Relaxed structures from a DFT study of interstitial H near the interface of pseudomorphic Si on Si0.75Ge0.25(001)

They can include metastable forms and reference structures, such as a clean host or a free molecule. Learned potentials proposed many of the starting structures, and made any amorphous part.

A periodic cell (Ge30HSi210, charge -1), relaxed in r2SCAN:
241
Lattice="12.287 0 0 0 12.287 0 0 0 32.6992" pbc="T T T"
Si 7.989 0.602 0.694
Si 11.672 1.869 0.699
Si 3.067 3.059 0.717
Si 6.743 4.324 0.696
Ge 10.441 5.524 0.721
Si 1.848 6.745 0.715
Si 5.521 7.997 0.713
Ge 9.207 9.217 0.72
Ge 0.635 10.403 0.698
Si 4.309 11.67 0.721
Ge 0.014 0.024 2.086
Si 3.694 1.224 2.078
Ge 7.378 2.463 2.08
Si 11.071 3.665 2.102
Si 2.431 4.894 2.059
Si 6.163 6.163 2.054
Si 9.842 7.375 2.117
Si 1.243 8.557 2.106
Si 4.903 9.826 2.086
Si 8.552 11.077 2.085
Si 5.521 1.811 3.45
Si 0.61 4.311 3.447
Ge 4.289 5.545 3.428
Si 7.986 6.771 3.426
Si 1.882 0.612 3.456
Si 9.248 3.055 3.464
Si 11.689 7.965 3.465
Si 3.07 9.217 3.456
Si 6.734 10.446 3.451
Ge 10.404 11.672 3.485
Si 6.144 0 4.82
Ge 1.222 2.454 4.848
Ge 8.614 4.921 4.832
Si 0.008 6.13 4.835
Si 3.648 7.384 4.823
Si 7.365 8.593 4.772
Si 11.076 9.797 4.809
Si 2.489 11.072 4.806
Si 9.81 1.252 4.871
Ge 4.916 3.657 4.856
Si 7.961 0.644 6.193
Si 11.642 1.837 6.238
Si 6.771 4.289 6.232
Si 10.482 5.511 6.221
Si 1.841 6.74 6.197
Ge 5.533 7.955 6.178
Ge 9.221 9.163 6.174
Ge 0.626 10.458 6.195
Si 4.301 11.718 6.174
Si 3.06 3.073 6.253
Si 1.222 8.573 7.547
Si 0 0.024 7.604
Si 3.69 1.233 7.582
Si 7.373 2.46 7.581
Si 11.061 3.677 7.597
Si 2.453 4.916 7.586
Si 6.14 6.104 7.587
Si 9.819 7.312 7.577
Ge 4.927 9.872 7.565
Ge 8.616 11.076 7.576
Si 1.85 0.63 8.943
Si 5.528 1.871 8.931
Si 9.213 3.053 8.949
Si 4.304 5.488 8.942
Si 7.985 6.705 8.922
Si 0.62 4.292 8.952
Ge 11.665 7.983 8.957
Ge 3.035 9.223 8.956
Si 6.773 10.449 8.955
Si 10.47 11.681 8.973
Ge 6.17 0.027 10.318
Si 9.828 1.22 10.314
Si 1.264 2.466 10.309
Si 4.909 3.672 10.329
Si 8.571 4.885 10.296
Si 0.025 6.118 10.322
Ge 7.39 8.575 10.313
Si 2.402 11.084 10.319
Ge 3.694 7.328 10.352
Si 11.055 9.853 10.352
Si 8.023 0.632 11.716
Ge 11.705 1.792 11.691
Si 3.076 3.062 11.704
Si 6.753 4.294 11.681
Ge 10.421 5.551 11.672
Si 1.822 6.716 11.719
Si 5.559 7.939 11.719
Si 9.224 9.242 11.711
Si 0.608 10.443 11.701
Ge 4.259 11.696 11.697
Si 7.389 2.475 13.047
Si 1.245 8.593 13.018
Si 3.61 1.231 13.101
Ge 11.066 3.682 13.101
Si 2.473 4.896 13.073
Si 6.151 6.111 13.079
Si 9.794 7.402 13.065
Ge 4.931 9.8 13.079
Si 8.607 11.072 13.075
Si 0.05 12.246 13.116
Ge 5.523 1.84 14.426
Si 9.179 3.097 14.449
Si 0.661 4.276 14.444
Si 4.306 5.516 14.443
Si 7.979 6.762 14.436
Ge 11.667 8.02 14.425
Si 3.058 9.148 14.402
Si 10.455 11.666 14.418
Si 1.891 0.451 14.521
Si 6.789 10.451 14.462
Ge 9.824 1.232 15.811
Ge 1.262 2.398 15.8
Si 4.921 3.703 15.818
Si 8.591 4.932 15.808
Ge 0.022 6.118 15.828
Si 3.686 7.361 15.794
Si 7.37 8.595 15.807
Si 11.02 9.867 15.823
Si 6.162 12.28 15.821
Si 2.54 10.782 16.002
H 2.965 9.483 16.995
Si 7.97 0.602 17.193
Si 11.678 1.859 17.199
Si 3.1 3.089 17.186
Si 6.757 4.313 17.168
Si 10.42 5.524 17.183
Si 1.876 6.777 17.19
Si 5.518 7.997 17.15
Si 9.199 9.212 17.169
Si 0.544 10.459 17.194
Si 4.343 11.707 17.19
Si 12.267 0.015 18.541
Si 3.707 1.25 18.529
Si 7.369 2.464 18.524
Si 11.051 3.694 18.537
Si 2.462 4.924 18.53
Si 6.141 6.159 18.515
Si 9.828 7.377 18.529
Si 1.232 8.623 18.514
Si 4.906 9.836 18.512
Si 8.593 11.049 18.539
Si 1.85 0.617 19.87
Si 5.536 1.853 19.893
Si 9.21 3.07 19.884
Si 0.615 4.308 19.88
Si 4.304 5.54 19.88
Si 7.982 6.764 19.876
Si 11.682 7.981 19.874
Si 3.07 9.228 19.87
Si 6.749 10.431 19.882
Si 10.435 11.672 19.889
Si 9.821 1.226 21.239
Si 1.23 2.458 21.224
Si 4.919 3.698 21.237
Si 8.597 4.918 21.229
Si 12.282 6.145 21.235
Si 3.683 7.386 21.228
Si 7.376 8.602 21.239
Si 11.057 9.822 21.229
Si 2.461 11.062 21.23
Si 6.149 12.284 21.231
Si 7.982 0.614 22.59
Si 11.673 1.843 22.579
Si 3.071 3.077 22.579
Si 6.759 4.306 22.589
Si 10.442 5.526 22.584
Si 1.843 6.761 22.579
Si 5.529 7.988 22.583
Si 9.219 9.213 22.588
Si 0.613 10.447 22.577
Si 4.302 11.679 22.581
Si 12.285 0 23.933
Si 3.686 1.233 23.932
Si 7.371 2.459 23.938
Si 11.057 3.684 23.935
Si 2.455 4.918 23.932
Si 6.144 6.148 23.939
Si 9.832 7.37 23.938
Si 1.228 8.604 23.931
Si 4.916 9.833 23.932
Si 8.601 11.057 23.939
Si 1.842 0.617 25.283
Si 5.527 1.845 25.287
Si 9.215 3.069 25.289
Si 0.614 4.302 25.286
Si 4.299 5.529 25.285
Si 7.989 6.757 25.289
Si 11.675 7.986 25.287
Si 3.072 9.218 25.282
Si 6.757 10.443 25.288
Si 10.444 11.674 25.289
Si 6.141 0 26.638
Si 9.829 1.228 26.644
Si 1.229 2.459 26.638
Si 4.913 3.686 26.638
Si 8.6 4.911 26.64
Si 0 6.144 26.64
Si 3.685 7.374 26.633
Si 7.374 8.6 26.639
Si 11.059 9.829 26.639
Si 2.458 11.061 26.635
Si 7.982 0.613 27.991
Si 11.675 1.846 27.993
Si 3.073 3.073 27.99
Si 6.755 4.296 27.991
Si 10.442 5.525 27.991
Si 1.845 6.76 27.988
Si 5.529 7.983 27.984
Si 9.216 9.216 27.991
Si 0.617 10.445 27.987
Si 4.298 11.673 27.991
Si 0.006 0 29.34
Si 3.686 1.231 29.345
Si 7.367 2.453 29.345
Si 2.46 4.918 29.34
Si 6.136 6.14 29.339
Si 9.825 7.368 29.338
Si 1.233 8.603 29.34
Si 4.917 9.825 29.334
Si 8.6 11.06 29.345
Si 11.059 3.686 29.35
Si 1.845 0.614 30.697
Si 5.525 1.842 30.705
Si 9.21 3.066 30.696
Si 0.622 4.303 30.695
Si 4.296 5.529 30.701
Si 7.976 6.757 30.687
Si 11.672 7.981 30.681
Si 3.082 9.209 30.692
Si 6.753 10.443 30.691
Si 10.448 11.679 30.689
Si 1.232 2.459 32.049
Si 8.575 4.91 32.033
Si 0.02 6.153 32.04
Si 7.344 8.592 32.037
Si 11.056 9.824 32.016
Si 2.496 11.06 32.035
Si 9.834 1.228 32.054
Si 4.903 3.686 32.058
Si 3.685 7.371 32.061
Si 6.143 12.282 32.053

A periodic cell (Ge30HSi210, net moment 1 μB), relaxed in r2SCAN:
241
Lattice="12.287 0 0 0 12.287 0 0 0 32.6992" pbc="T T T"
Si 7.988 0.602 0.692
Si 11.671 1.869 0.697
Si 3.066 3.059 0.715
Si 6.742 4.325 0.694
Ge 10.439 5.525 0.718
Si 1.846 6.746 0.712
Si 5.52 7.997 0.711
Ge 9.205 9.218 0.717
Ge 0.634 10.404 0.695
Si 4.309 11.67 0.719
Si 6.161 6.164 2.049
Ge 0.013 0.025 2.082
Si 3.692 1.226 2.075
Ge 7.377 2.465 2.076
Si 11.069 3.667 2.098
Si 2.428 4.896 2.055
Si 9.84 7.376 2.113
Si 1.241 8.559 2.102
Si 4.902 9.828 2.082
Si 8.552 11.079 2.081
Si 5.518 1.816 3.445
Si 0.605 4.318 3.442
Ge 4.286 5.55 3.422
Si 7.983 6.775 3.421
Si 3.067 9.223 3.45
Si 6.732 10.452 3.445
Si 1.879 0.618 3.451
Si 9.246 3.06 3.459
Si 11.686 7.971 3.459
Ge 10.401 11.678 3.481
Si 6.142 0.006 4.813
Ge 1.217 2.461 4.84
Ge 4.912 3.663 4.848
Ge 8.609 4.926 4.825
Si 0.002 6.138 4.829
Si 3.644 7.391 4.814
Si 7.363 8.6 4.763
Si 11.073 9.803 4.803
Si 2.486 11.079 4.799
Si 9.808 1.258 4.866
Si 7.958 0.653 6.186
Si 11.638 1.849 6.233
Si 3.053 3.085 6.243
Si 6.765 4.299 6.223
Si 10.474 5.523 6.213
Si 1.836 6.752 6.187
Ge 5.529 7.965 6.165
Ge 9.217 9.171 6.167
Ge 0.622 10.469 6.186
Si 4.297 11.728 6.164
Si 1.217 8.585 7.537
Si 12.282 0.035 7.595
Si 3.681 1.246 7.567
Si 7.366 2.47 7.571
Si 11.055 3.693 7.589
Si 2.448 4.931 7.574
Si 6.136 6.119 7.573
Si 9.809 7.323 7.572
Ge 4.924 9.882 7.552
Ge 8.613 11.084 7.567
Si 1.845 0.646 8.932
Si 5.516 1.885 8.915
Si 9.204 3.071 8.937
Si 0.614 4.317 8.941
Si 4.299 5.511 8.923
Si 7.974 6.72 8.918
Ge 11.658 7.997 8.945
Ge 3.03 9.239 8.942
Si 6.768 10.459 8.943
Si 10.466 11.692 8.965
Ge 6.157 0.039 10.296
Si 9.814 1.236 10.296
Si 1.26 2.489 10.287
Si 4.911 3.699 10.303
Si 8.562 4.9 10.29
Si 0.021 6.141 10.318
Ge 3.689 7.348 10.338
Ge 7.376 8.591 10.31
Si 11.047 9.861 10.342
Si 2.395 11.098 10.305
Si 8.002 0.654 11.69
Ge 11.691 1.83 11.66
Si 3.073 3.111 11.665
Si 6.744 4.309 11.675
Ge 10.414 5.57 11.661
Si 1.822 6.747 11.713
Si 5.542 7.957 11.718
Si 9.215 9.255 11.701
Si 0.605 10.451 11.688
Ge 4.254 11.698 11.684
Si 3.65 1.287 13.035
Si 7.383 2.488 13.037
Si 1.243 8.616 13.033
Si 8.574 11.095 13.037
Ge 11.055 3.703 13.092
Si 2.467 4.925 13.062
Si 6.147 6.13 13.073
Si 9.785 7.416 13.057
Ge 4.914 9.811 13.099
Si 0.001 12.264 13.065
Si 1.848 0.625 14.382
Ge 5.523 1.855 14.427
Si 9.169 3.115 14.439
Si 0.651 4.313 14.427
Si 4.3 5.534 14.434
Si 7.976 6.774 14.433
Ge 11.663 8.032 14.416
Si 10.409 11.699 14.378
Si 3.034 9.193 14.459
Si 6.784 10.462 14.453
Si 2.48 11.103 15.734
Ge 9.797 1.248 15.8
Ge 1.239 2.455 15.81
Si 4.917 3.716 15.819
Si 8.586 4.944 15.803
Ge 0.013 6.141 15.829
Si 3.694 7.368 15.809
Si 7.379 8.611 15.8
Si 10.98 9.9 15.753
Si 6.133 12.27 15.818
Si 0.492 10.803 16.913
Si 7.946 0.608 17.188
Si 11.645 1.901 17.192
Si 3.117 3.043 17.186
Si 6.759 4.313 17.167
Si 10.412 5.539 17.181
Si 1.913 6.665 17.191
Si 5.54 7.981 17.157
Si 9.21 9.231 17.17
Si 4.291 11.648 17.164
H 0.92 9.516 17.827
Si 12.255 0.088 18.54
Si 3.704 1.198 18.525
Si 7.364 2.464 18.524
Si 11.037 3.721 18.542
Si 6.15 6.144 18.526
Si 9.829 7.386 18.519
Si 4.916 9.81 18.515
Si 8.586 11.059 18.53
Si 2.487 4.851 18.551
Si 1.355 8.261 18.778
Si 1.852 0.606 19.875
Si 5.534 1.832 19.884
Si 9.206 3.066 19.885
Si 0.615 4.288 19.887
Si 4.317 5.517 19.893
Si 7.993 6.757 19.88
Si 11.647 7.927 19.938
Si 3.138 9.187 19.947
Si 6.752 10.43 19.882
Si 10.438 11.662 19.876
Si 9.828 1.218 21.232
Si 1.229 2.443 21.234
Si 4.923 3.672 21.241
Si 8.6 4.908 21.236
Si 7.376 8.591 21.239
Si 11.068 9.823 21.231
Si 2.457 11.05 21.235
Si 6.147 12.276 21.233
Si 12.283 6.102 21.274
Si 3.721 7.341 21.276
Si 7.99 0.598 22.587
Si 11.673 1.826 22.585
Si 3.072 3.063 22.585
Si 6.765 4.287 22.593
Si 10.436 5.495 22.611
Si 1.849 6.744 22.598
Si 5.558 7.963 22.616
Si 9.223 9.203 22.584
Si 0.619 10.431 22.588
Si 4.304 11.664 22.585
Si 3.688 1.219 23.937
Si 7.378 2.441 23.94
Si 2.461 4.901 23.946
Si 9.834 7.358 23.94
Si 1.233 8.589 23.943
Si 4.921 9.82 23.939
Si 8.607 11.044 23.94
Si 0.002 12.274 23.939
Si 11.056 3.657 23.954
Si 6.162 6.122 23.959
Si 1.845 0.606 25.289
Si 5.532 1.831 25.287
Si 9.215 3.048 25.301
Si 0.616 4.287 25.294
Si 4.306 5.516 25.294
Si 8.001 6.742 25.302
Si 11.675 7.975 25.292
Si 3.077 9.208 25.289
Si 6.762 10.433 25.29
Si 10.447 11.661 25.294
Si 1.232 2.448 26.645
Si 4.919 3.673 26.642
Si 8.608 4.896 26.65
Si 0.002 6.132 26.644
Si 3.689 7.363 26.637
Si 7.377 8.589 26.642
Si 11.061 9.818 26.643
Si 2.461 11.052 26.639
Si 6.145 12.276 26.641
Si 9.831 1.212 26.653
Si 7.983 0.602 27.998
Si 11.677 1.836 27.998
Si 3.077 3.064 27.993
Si 6.758 4.288 27.995
Si 10.447 5.514 27.997
Si 1.847 6.752 27.99
Si 5.532 7.976 27.987
Si 9.217 9.208 27.994
Si 0.619 10.437 27.99
Si 4.301 11.666 27.993
Si 3.689 1.224 29.347
Si 7.369 2.446 29.349
Si 2.462 4.911 29.341
Si 6.138 6.133 29.341
Si 9.826 7.36 29.34
Si 1.234 8.596 29.341
Si 4.919 9.818 29.336
Si 8.601 11.051 29.348
Si 0.007 12.279 29.343
Si 11.062 3.678 29.355
Si 1.847 0.609 30.698
Si 5.526 1.838 30.706
Si 9.211 3.062 30.697
Si 0.625 4.299 30.696
Si 4.297 5.526 30.701
Si 7.977 6.753 30.687
Si 11.672 7.977 30.681
Si 3.082 9.205 30.692
Si 6.753 10.438 30.693
Si 10.449 11.674 30.69
Si 1.233 2.455 32.049
Si 8.575 4.907 32.032
Si 0.02 6.15 32.039
Si 7.343 8.589 32.037
Si 11.056 9.821 32.015
Si 2.496 11.057 32.035
Si 9.834 1.224 32.053
Si 4.903 3.683 32.057
Si 3.684 7.368 32.059
Si 6.144 12.279 32.053

A periodic cell (Ge30HSi210, charge +1), relaxed in r2SCAN:
241
Lattice="12.287 0 0 0 12.287 0 0 0 32.6992" pbc="T T T"
Si 7.987 0.605 0.692
Si 11.67 1.872 0.698
Si 3.065 3.062 0.715
Si 6.741 4.327 0.695
Ge 10.439 5.527 0.719
Si 1.846 6.748 0.713
Si 5.52 8 0.711
Ge 9.205 9.221 0.718
Ge 0.633 10.406 0.695
Si 4.308 11.673 0.719
Si 6.161 6.165 2.049
Ge 0.013 0.026 2.081
Si 3.692 1.227 2.074
Ge 7.377 2.466 2.076
Si 11.069 3.668 2.099
Si 2.429 4.897 2.055
Si 9.84 7.377 2.113
Si 1.241 8.56 2.102
Si 4.902 9.829 2.081
Si 8.551 11.08 2.081
Si 1.881 0.614 3.45
Si 5.52 1.813 3.443
Si 0.608 4.314 3.442
Ge 4.288 5.547 3.422
Si 7.984 6.772 3.42
Si 3.068 9.219 3.449
Si 6.733 10.448 3.444
Si 9.247 3.057 3.458
Si 11.687 7.967 3.458
Ge 10.403 11.675 3.478
Si 6.145 0.002 4.811
Ge 1.222 2.456 4.839
Ge 4.915 3.659 4.847
Ge 8.611 4.922 4.824
Si 0.004 6.133 4.828
Si 3.646 7.386 4.813
Si 7.363 8.594 4.763
Si 11.074 9.799 4.8
Si 2.489 11.074 4.796
Si 9.811 1.254 4.863
Si 7.962 0.644 6.182
Si 11.644 1.839 6.228
Si 3.06 3.075 6.243
Si 6.769 4.289 6.223
Si 10.478 5.513 6.212
Si 1.84 6.742 6.186
Ge 5.531 7.954 6.166
Ge 9.22 9.162 6.162
Ge 0.626 10.459 6.182
Si 4.301 11.719 6.162
Si 1.22 8.575 7.532
Ge 4.928 9.873 7.549
Si -0.001 0.023 7.589
Si 3.691 1.233 7.568
Si 7.372 2.459 7.569
Si 11.062 3.68 7.585
Si 2.453 4.919 7.573
Si 6.138 6.106 7.574
Si 9.813 7.314 7.567
Ge 8.616 11.073 7.561
Si 1.851 0.629 8.925
Si 5.529 1.865 8.918
Si 9.215 3.053 8.932
Si 0.62 4.3 8.939
Si 4.303 5.49 8.926
Si 7.979 6.708 8.913
Ge 11.663 7.984 8.939
Ge 3.035 9.225 8.937
Si 6.774 10.447 8.939
Si 10.471 11.675 8.957
Ge 6.174 0.022 10.305
Si 9.819 1.213 10.289
Si 1.264 2.467 10.283
Si 4.915 3.673 10.307
Si 8.572 4.884 10.277
Si 0.026 6.127 10.31
Ge 3.696 7.333 10.332
Ge 7.383 8.58 10.305
Si 11.053 9.846 10.336
Si 2.401 11.083 10.3
Si 8.026 0.627 11.705
Ge 11.696 1.796 11.651
Si 3.076 3.07 11.67
Si 6.76 4.283 11.66
Ge 10.419 5.556 11.652
Si 1.829 6.728 11.704
Si 5.55 7.943 11.71
Si 9.223 9.241 11.697
Si 0.612 10.434 11.682
Ge 4.261 11.682 11.678
Si 7.393 2.469 13.033
Si 2.472 4.899 13.044
Si 6.174 6.109 13.046
Si 1.253 8.598 13.022
Si 3.647 1.245 13.056
Ge 11.046 3.67 13.064
Si 9.788 7.401 13.05
Ge 4.927 9.8 13.09
Si 8.607 11.067 13.062
Si 0.008 12.239 13.07
Si 1.844 0.568 14.413
Ge 5.532 1.835 14.42
Si 9.178 3.095 14.437
Si 0.649 4.255 14.386
Si 4.331 5.491 14.388
Si 7.982 6.761 14.43
Ge 11.666 8.03 14.401
Si 3.041 9.188 14.443
Si 10.447 11.662 14.417
Si 6.792 10.45 14.451
Si 3.759 7.348 15.734
Ge 9.805 1.229 15.803
Ge 1.239 2.425 15.807
Si 4.93 3.7 15.809
Si 8.591 4.93 15.799
Ge 12.253 6.086 15.76
Si 7.378 8.601 15.795
Si 11.032 9.859 15.819
Si 2.465 11.041 15.797
Si 6.146 12.261 15.814
Si 1.984 6.44 16.955
Si 0.581 10.542 17.143
Si 7.951 0.604 17.191
Si 11.651 1.87 17.194
Si 3.12 3.034 17.169
Si 6.763 4.308 17.164
Si 10.412 5.518 17.191
Si 5.542 7.981 17.161
Si 9.202 9.226 17.168
Si 4.299 11.658 17.156
H 1.581 7.716 17.823
Si 3.704 1.204 18.53
Si 7.364 2.463 18.525
Si 11.038 3.696 18.544
Si 6.152 6.145 18.52
Si 9.816 7.386 18.515
Si 4.916 9.828 18.511
Si 8.586 11.058 18.535
Si 12.266 0.051 18.553
Si 2.495 4.832 18.568
Si 1.124 8.923 18.752
Si 1.845 0.635 19.885
Si 5.531 1.847 19.887
Si 9.199 3.074 19.89
Si 0.599 4.307 19.886
Si 4.321 5.54 19.89
Si 7.984 6.766 19.884
Si 11.61 7.997 19.934
Si 3.115 9.266 19.941
Si 6.748 10.443 19.887
Si 10.425 11.683 19.889
Si 6.143 0.006 21.239
Si 9.819 1.237 21.245
Si 1.226 2.471 21.245
Si 4.915 3.69 21.243
Si 8.595 4.921 21.236
Si 0.006 6.15 21.248
Si 3.678 7.372 21.248
Si 7.364 8.605 21.239
Si 11.031 9.861 21.27
Si 2.458 11.105 21.274
Si 7.981 0.618 22.596
Si 11.667 1.85 22.59
Si 3.07 3.086 22.593
Si 6.757 4.307 22.594
Si 10.438 5.534 22.588
Si 1.84 6.769 22.603
Si 5.525 7.992 22.594
Si 9.193 9.225 22.61
Si 0.608 10.458 22.604
Si 4.31 11.697 22.611
Si 7.369 2.463 23.944
Si 11.055 3.693 23.943
Si 2.454 4.923 23.949
Si 6.139 6.148 23.945
Si 9.826 7.376 23.944
Si 1.224 8.612 23.95
Si 4.911 9.838 23.945
Si 12.281 0.014 23.951
Si 3.684 1.249 23.953
Si 8.591 11.07 23.957
Si 1.839 0.627 25.298
Si 5.528 1.854 25.3
Si 9.212 3.076 25.294
Si 0.61 4.309 25.296
Si 4.298 5.537 25.296
Si 7.984 6.761 25.295
Si 11.667 7.993 25.297
Si 3.069 9.225 25.296
Si 6.75 10.45 25.302
Si 10.439 11.681 25.301
Si 6.136 0.007 26.649
Si 1.225 2.468 26.649
Si 4.912 3.694 26.648
Si 8.595 4.916 26.646
Si 12.282 6.15 26.648
Si 3.682 7.38 26.643
Si 7.371 8.604 26.645
Si 11.055 9.836 26.648
Si 2.455 11.069 26.645
Si 9.826 1.237 26.651
Si 7.98 0.619 27.997
Si 11.671 1.852 28
Si 3.071 3.08 27.997
Si 6.753 4.303 27.999
Si 10.438 5.53 27.996
Si 1.841 6.766 27.994
Si 5.527 7.988 27.991
Si 9.212 9.221 27.997
Si 0.614 10.45 27.994
Si 4.295 11.68 28
Si 0.002 0.006 29.345
Si 2.457 4.924 29.345
Si 6.134 6.145 29.345
Si 9.822 7.373 29.342
Si 1.23 8.608 29.345
Si 4.915 9.83 29.339
Si 8.598 11.065 29.348
Si 3.683 1.237 29.351
Si 7.364 2.459 29.35
Si 11.055 3.692 29.355
Si 1.842 0.618 30.7
Si 5.523 1.847 30.708
Si 9.207 3.071 30.699
Si 0.619 4.308 30.697
Si 4.294 5.534 30.704
Si 7.975 6.762 30.69
Si 11.669 7.985 30.683
Si 3.08 9.213 30.694
Si 6.752 10.448 30.694
Si 10.446 11.683 30.691
Si 1.229 2.463 32.05
Si 8.572 4.914 32.034
Si 0.017 6.157 32.041
Si 7.342 8.597 32.038
Si 11.054 9.828 32.016
Si 2.494 11.064 32.035
Si 6.141 -0.001 32.053
Si 9.831 1.231 32.054
Si 4.9 3.69 32.059
Si 3.682 7.375 32.061
